Relaxed structures: P63/mmc Zr(0001) on P63/mmc CuS(0001)

4 cells of Zr(0001) on 3 of CuS(0001), with [2-1-10] along [1-100]; the film is strained by +0.5% and +0.5% in the plane and −0.3% along its normal. The learned potential PET-MAD placed the film on the substrate, for up to three pairs of terminations. DFT then relaxed up to 6 Å on each side of the interface, with the rest of the substrate held and the rest of the film rigid, and the same atoms of each slab alone.

The interface (Cu18S18Zr20), relaxed in r2SCAN+rVV10:
56
Lattice="0 6.5038 0 -5.6325 -3.2519 0 0 0 40.32" pbc="T T F"
S -1.883 1.079 7.046
Cu -3.761 2.163 7.032
Cu -0.006 2.163 7.032
S -3.761 4.331 7.046
S -0.006 4.331 7.046
Cu -1.883 5.415 7.032
Cu -5.629 1.081 9.322
Cu -1.874 1.081 9.322
Cu -3.752 4.333 9.322
S -3.753 -0.004 10.063
S -5.631 3.248 10.063
S -1.876 3.248 10.063
S -3.755 0 12.16
S 0 0 12.16
S -1.877 3.252 12.16
Cu -1.877 -1.084 12.855
Cu -3.755 2.168 12.855
Cu 0 2.168 12.855
Cu -3.755 -2.168 15.178
S -1.877 -1.084 15.178
Cu -1.877 1.084 15.178
S -3.755 2.168 15.178
S 0 2.168 15.178
Cu 0 4.336 15.178
Cu -0.021 2.138 17.596
Cu -3.774 2.231 17.622
Cu -1.811 5.364 17.628
S -3.723 0.001 18.023
S -1.867 3.22 18.323
S -0.008 0.006 18.355
Cu -3.54 0.061 20.179
Cu -0.086 0.109 20.618
Cu -1.85 3.09 20.576
S -5.416 -0.938 21.102
S -3.888 2.049 21.27
S -2.039 5.305 21.34
Zr -3.244 0.298 23.115
Zr -3.172 3.569 23.197
Zr -0.302 5.165 23.186
Zr -0.437 1.849 23.347
Zr -4.093 -1.304 25.749
Zr -4.089 1.959 25.706
Zr -1.337 0.25 25.754
Zr -1.294 3.603 25.763
Zr -3.19 0.296 28.307
Zr -0.373 1.922 28.307
Zr -3.19 3.548 28.307
Zr -0.373 5.174 28.307
Zr -4.13 -1.338 30.912
Zr -1.314 0.288 30.912
Zr -4.13 1.914 30.912
Zr -1.314 3.54 30.912
Zr -3.205 0.284 33.331
Zr -0.388 1.91 33.331
Zr -3.205 3.536 33.331
Zr -0.388 5.162 33.331

The strained slab of P63/mmc Zr(0001) alone (Zr20), relaxed in r2SCAN+rVV10:
20
Lattice="0 6.5038 0 -5.6325 -3.2519 0 0 0 23.04" pbc="T T F"
Zr -3.177 0.335 6.504
Zr -0.361 1.961 6.504
Zr -3.177 3.587 6.504
Zr -0.361 5.213 6.504
Zr -4.119 -1.299 8.899
Zr -1.302 0.327 8.899
Zr -4.119 1.952 8.899
Zr -1.302 3.579 8.899
Zr -3.183 0.325 11.516
Zr -0.366 1.951 11.516
Zr -3.183 3.577 11.516
Zr -0.366 5.203 11.516
Zr -4.123 -1.309 14.12
Zr -1.307 0.317 14.12
Zr -4.123 1.943 14.12
Zr -1.307 3.569 14.12
Zr -3.198 0.312 16.54
Zr -0.381 1.938 16.54
Zr -3.198 3.564 16.54
Zr -0.381 5.19 16.54

The interface (Cu18S18Zr20), relaxed in r2SCAN+rVV10:
56
Lattice="0 6.5038 0 -5.6325 -3.2519 0 0 0 40.32" pbc="T T F"
Cu -1.903 -1.096 7.311
Cu -3.78 2.156 7.311
Cu -0.025 2.156 7.311
S -3.779 -0.013 7.509
S -0.024 -0.014 7.509
S -1.901 3.238 7.509
S -3.778 0.001 9.696
S -0.023 0.001 9.696
S -1.9 3.253 9.696
Cu -3.779 -2.167 10.383
Cu -1.902 1.084 10.383
Cu -0.024 4.336 10.383
S -3.755 -2.168 12.691
Cu -1.877 -1.084 12.691
S -1.877 1.084 12.691
Cu -3.755 2.168 12.691
Cu 0 2.168 12.691
S 0 4.336 12.691
Cu -3.755 -2.168 15.014
Cu -1.877 1.084 15.014
Cu 0 4.336 15.014
S -3.755 0 15.709
S 0 0 15.709
S -1.877 3.252 15.709
Cu -3.688 1.417 17.732
S -5.556 2.825 17.787
S -1.915 2.852 17.784
Cu -0.105 1.701 18.413
Cu -1.695 4.942 18.583
S -3.756 -0.545 18.749
Cu -3.132 0.92 20.397
Cu -5.211 -0.362 20.644
Cu -3.132 -1.569 20.725
S -0.941 4.622 21.027
S -0.984 1.201 21.084
S -3.92 2.881 21.122
Zr -1.93 2.934 22.758
Zr -1.928 -0.337 22.93
Zr -4.752 1.281 22.933
Zr -4.775 -1.99 22.982
Zr -2.853 1.319 25.383
Zr -0.082 2.923 25.406
Zr -2.858 4.53 25.406
Zr -0.063 6.154 25.453
Zr -4.751 -1.96 27.991
Zr -1.935 -0.334 27.991
Zr -4.751 1.292 27.991
Zr -1.935 2.918 27.991
Zr -2.875 1.284 30.596
Zr -0.059 2.91 30.596
Zr -2.875 4.536 30.596
Zr -0.059 6.162 30.596
Zr -4.766 -1.973 33.015
Zr -1.95 -0.347 33.015
Zr -4.766 1.279 33.015
Zr -1.95 2.905 33.015
